Relaxed structures: Fm-3m Ag(100) on P21/m ZrSe3(001)

12 cells of Ag(100) on 5 of ZrSe3(001), with [02-1] along [120]; the film is strained by +3.0% and −1.1% in the plane and −1.2% along its normal. The learned potential PET-MAD placed the film on the substrate, for up to three pairs of terminations. DFT then relaxed up to 6 Å on each side of the interface, with the rest of the substrate held and the rest of the film rigid, and the same atoms of each slab alone.

The interface (Ag72Se90Zr30), relaxed in r2SCAN+rVV10:
192
Lattice="-7.522 5.4177 0 -3.761 -10.8353 0 0 0 51.2" pbc="T T F"
Se -6.589 -8.68 6.826
Se -10.341 -5.603 6.801
Se -6.58 -5.603 6.801
Se -2.819 -5.603 6.801
Se -10.35 -3.263 6.826
Se -6.589 -3.263 6.826
Se -2.828 -3.263 6.826
Se -6.58 -0.185 6.801
Se -2.819 -0.185 6.801
Se -6.589 2.155 6.826
Zr -4.704 -9.857 8.446
Zr -8.465 -4.44 8.446
Zr -4.704 -4.44 8.446
Zr -8.465 0.978 8.446
Zr -4.704 0.978 8.446
Se -8.462 -7.146 9.433
Se -4.701 -7.146 9.433
Se -8.462 -1.728 9.433
Se -4.701 -1.728 9.433
Se -0.94 -1.728 9.433
Se -10.344 -4.44 10.428
Se -6.583 -4.44 10.428
Se -2.822 -4.44 10.428
Se -6.583 0.977 10.428
Se -2.822 0.977 10.428
Zr -6.582 -7.147 11.415
Zr -2.821 -7.147 11.415
Zr -6.582 -1.729 11.415
Zr -2.821 -1.729 11.415
Zr -6.582 3.689 11.415
Se -4.701 -8.345 13.019
Se -8.462 -2.928 13.019
Se -4.701 -2.928 13.019
Se -8.462 2.49 13.019
Se -4.701 2.49 13.019
Se -8.462 -5.992 13.076
Se -4.701 -5.992 13.076
Se -8.462 -0.574 13.076
Se -4.701 -0.574 13.076
Se -0.94 -0.574 13.076
Se -6.582 -7.425 16.313
Se -2.821 -7.425 16.313
Se -10.343 -4.362 16.256
Se -6.582 -4.361 16.256
Se -2.821 -4.362 16.256
Se -6.582 -2.008 16.313
Se -2.821 -2.008 16.313
Se -6.582 1.056 16.256
Se -2.821 1.056 16.256
Se -6.582 3.41 16.313
Zr -4.701 -8.624 17.918
Zr -8.462 -3.206 17.918
Zr -4.701 -3.206 17.918
Zr -8.462 2.211 17.918
Zr -4.701 2.211 17.918
Se -8.462 -5.911 18.89
Se -4.701 -5.911 18.89
Se -8.462 -0.493 18.89
Se -4.701 -0.493 18.89
Se -0.94 -0.493 18.89
Se -6.582 -8.626 19.906
Se -10.343 -3.208 19.906
Se -6.582 -3.208 19.906
Se -2.821 -3.208 19.906
Se -6.582 2.209 19.906
Zr -10.343 -5.913 20.879
Zr -6.582 -5.913 20.879
Zr -2.821 -5.913 20.879
Zr -6.582 -0.495 20.879
Zr -2.821 -0.495 20.879
Se -8.462 -7.112 22.483
Se -4.701 -7.112 22.483
Se -8.462 -4.758 22.54
Se -4.701 -4.758 22.54
Se -8.462 -1.694 22.483
Se -4.701 -1.694 22.483
Se -0.94 -1.694 22.483
Se -8.462 0.66 22.54
Se -4.701 0.66 22.54
Se -0.94 0.66 22.54
Se -6.582 -8.545 25.72
Se -10.343 -3.128 25.72
Se -6.582 -3.128 25.72
Se -2.821 -3.128 25.72
Se -6.582 2.29 25.72
Se -6.582 -6.191 25.777
Se -2.821 -6.191 25.777
Se -6.582 -0.774 25.777
Se -2.821 -0.774 25.777
Se -6.582 4.644 25.777
Zr -8.462 -7.39 27.382
Zr -4.701 -7.39 27.382
Zr -8.462 -1.972 27.382
Zr -4.701 -1.972 27.382
Zr -0.94 -1.972 27.382
Se -4.712 -10.098 28.387
Se -8.466 -4.678 28.377
Se -4.686 -4.68 28.38
Se -8.459 0.738 28.392
Se -4.696 0.734 28.394
Se -6.578 3.439 29.345
Se -6.577 -7.397 29.356
Se -2.824 -7.394 29.363
Se -6.584 -1.97 29.353
Se -2.82 -1.973 29.35
Zr -10.349 -4.681 30.367
Zr -6.573 -4.668 30.358
Zr -2.818 -4.684 30.393
Zr -6.579 0.727 30.388
Zr -2.818 0.727 30.398
Se -8.461 -6.002 31.868
Se -4.727 -6.015 31.921
Se -8.46 -3.343 31.915
Se -4.695 -3.303 31.869
Se -4.692 -0.656 31.928
Se -8.45 -0.638 31.931
Se -0.924 -0.639 31.888
Se -8.458 2.108 31.874
Se -4.705 2.085 31.911
Se -4.698 -8.777 31.979
Ag -6.597 -0.638 34.316
Ag -2.856 1.224 34.3
Ag -3.797 -10.603 34.361
Ag -2.84 -7.9 34.356
Ag -5.664 -6.912 34.4
Ag -1.897 -5.178 34.352
Ag -4.706 -4.231 34.395
Ag -7.525 -3.359 34.427
Ag -0.975 -2.467 34.443
Ag -3.769 -1.513 34.406
Ag -5.685 2.092 34.412
Ag -8.487 -6.051 34.483
Ag -4.73 -8.767 36.351
Ag -7.51 -7.864 36.387
Ag -3.747 -6.057 36.361
Ag -6.583 -5.141 36.406
Ag -9.464 -4.245 36.393
Ag -2.842 -3.354 36.375
Ag -5.679 -2.427 36.372
Ag -8.48 -1.54 36.364
Ag -1.93 -0.616 36.365
Ag -4.724 0.28 36.365
Ag -7.521 1.146 36.379
Ag -6.621 3.879 36.398
Ag -3.798 -10.566 38.419
Ag -2.844 -7.856 38.413
Ag -5.646 -6.955 38.413
Ag -8.482 -6.052 38.412
Ag -1.893 -5.149 38.414
Ag -4.713 -4.246 38.414
Ag -7.549 -3.344 38.414
Ag -0.969 -2.442 38.407
Ag -3.787 -1.54 38.407
Ag -6.6 -0.638 38.417
Ag -2.842 1.17 38.419
Ag -5.658 2.076 38.415
Ag -4.722 -8.762 40.445
Ag -7.543 -7.859 40.445
Ag -3.782 -6.053 40.445
Ag -6.602 -5.15 40.445
Ag -9.423 -4.247 40.445
Ag -2.841 -3.344 40.445
Ag -5.662 -2.441 40.445
Ag -8.483 -1.538 40.445
Ag -1.901 -0.635 40.445
Ag -4.722 0.268 40.445
Ag -7.543 1.171 40.445
Ag -6.602 3.88 40.445
Ag -3.785 -10.57 42.468
Ag -2.845 -7.862 42.468
Ag -5.666 -6.959 42.468
Ag -8.487 -6.056 42.468
Ag -1.905 -5.153 42.468
Ag -4.726 -4.25 42.468
Ag -7.546 -3.347 42.468
Ag -0.965 -2.444 42.468
Ag -3.785 -1.541 42.468
Ag -6.606 -0.638 42.468
Ag -2.845 1.168 42.468
Ag -5.666 2.071 42.468
Ag -4.726 -8.763 44.446
Ag -7.547 -7.86 44.446
Ag -3.786 -6.054 44.446
Ag -6.607 -5.151 44.446
Ag -9.427 -4.248 44.446
Ag -2.846 -3.345 44.446
Ag -5.666 -2.442 44.446
Ag -8.487 -1.539 44.446
Ag -1.905 -0.636 44.446
Ag -4.726 0.267 44.446
Ag -7.547 1.17 44.446
Ag -6.607 3.879 44.446

The strained slab of Fm-3m Ag(100) alone (Ag72), relaxed in r2SCAN+rVV10:
72
Lattice="-7.522 5.4177 0 -3.761 -10.8353 0 0 0 23.04" pbc="T T F"
Ag -3.781 -10.568 6.511
Ag -2.84 -7.859 6.511
Ag -5.661 -6.956 6.511
Ag -8.482 -6.053 6.511
Ag -1.9 -5.15 6.511
Ag -4.721 -4.247 6.511
Ag -7.542 -3.344 6.511
Ag -0.96 -2.442 6.511
Ag -3.781 -1.539 6.511
Ag -6.601 -0.636 6.511
Ag -2.84 1.17 6.511
Ag -5.661 2.073 6.511
Ag -4.72 -8.764 8.491
Ag -7.541 -7.861 8.491
Ag -3.78 -6.055 8.491
Ag -6.601 -5.152 8.491
Ag -9.421 -4.249 8.491
Ag -2.84 -3.346 8.491
Ag -5.66 -2.443 8.491
Ag -8.481 -1.54 8.491
Ag -1.899 -0.637 8.491
Ag -4.72 0.266 8.491
Ag -7.541 1.169 8.491
Ag -6.601 3.878 8.491
Ag -3.779 -10.57 10.513
Ag -2.839 -7.861 10.513
Ag -5.659 -6.958 10.513
Ag -8.48 -6.055 10.513
Ag -1.898 -5.152 10.513
Ag -4.719 -4.249 10.513
Ag -7.54 -3.346 10.513
Ag -0.958 -2.443 10.513
Ag -3.779 -1.54 10.513
Ag -6.6 -0.637 10.513
Ag -2.839 1.169 10.513
Ag -5.659 2.072 10.513
Ag -4.718 -8.763 12.527
Ag -7.539 -7.861 12.527
Ag -3.778 -6.055 12.527
Ag -6.598 -5.152 12.527
Ag -9.419 -4.249 12.527
Ag -2.837 -3.346 12.527
Ag -5.658 -2.443 12.527
Ag -8.479 -1.54 12.527
Ag -1.897 -0.637 12.527
Ag -4.718 0.266 12.527
Ag -7.539 1.169 12.527
Ag -6.598 3.878 12.527
Ag -3.781 -10.572 14.55
Ag -2.841 -7.863 14.55
Ag -5.662 -6.96 14.55
Ag -8.482 -6.057 14.55
Ag -1.901 -5.154 14.55
Ag -4.721 -4.252 14.55
Ag -7.542 -3.349 14.55
Ag -0.961 -2.446 14.55
Ag -3.781 -1.543 14.55
Ag -6.602 -0.64 14.55
Ag -2.841 1.166 14.55
Ag -5.662 2.069 14.55
Ag -4.722 -8.765 16.529
Ag -7.543 -7.862 16.529
Ag -3.782 -6.056 16.529
Ag -6.603 -5.153 16.529
Ag -9.423 -4.25 16.529
Ag -2.842 -3.347 16.529
Ag -5.662 -2.444 16.529
Ag -8.483 -1.541 16.529
Ag -1.901 -0.638 16.529
Ag -4.722 0.265 16.529
Ag -7.543 1.168 16.529
Ag -6.603 3.877 16.529
